Relaxed surfaces of GdUTe6 (Amm2)

Miller indices refer to the conventional cell with roughly a = 4.4 Å, b = 4.4 Å, c = 26.4 Å. A slab's termination, or an adsorbate's site, needn't be the most stable one. Unless it was free, the lattice is the bulk crystal's, which may come from another functional.

A (001) slab (4 Gd, 24 Te and 4 U atoms, net moment 10.4 μB), relaxed in r2SCAN+rVV10 with the first 16 atoms held:
32
Lattice="8.6666 0 0 0 8.7546 0 0 0 24.5645" pbc="T T F"
Gd 0 0 10.188
Gd 4.333 0 10.188
Gd 0 4.377 10.189
Gd 4.333 4.377 10.189
Te 2.167 2.188 11.133
Te 6.5 2.188 11.133
Te 2.167 6.566 11.133
Te 6.5 6.566 11.133
Te 0 0 13.436
Te 4.333 0 13.436
Te 0 4.377 13.437
Te 4.333 4.377 13.437
U 2.167 2.188 14.384
U 6.5 2.188 14.384
U 2.167 6.566 14.384
U 6.5 6.566 14.384
Te 2.167 0 7.703
Te 6.5 0 7.703
Te 0 2.189 7.705
Te 4.333 2.189 7.705
Te 2.167 4.377 7.703
Te 6.5 4.377 7.703
Te 0 6.566 7.705
Te 4.333 6.566 7.705
Te 2.167 0 16.857
Te 6.5 0 16.857
Te 0 2.189 16.86
Te 4.333 2.189 16.86
Te 2.167 4.377 16.857
Te 6.5 4.377 16.857
Te 0 6.566 16.86
Te 4.333 6.566 16.86
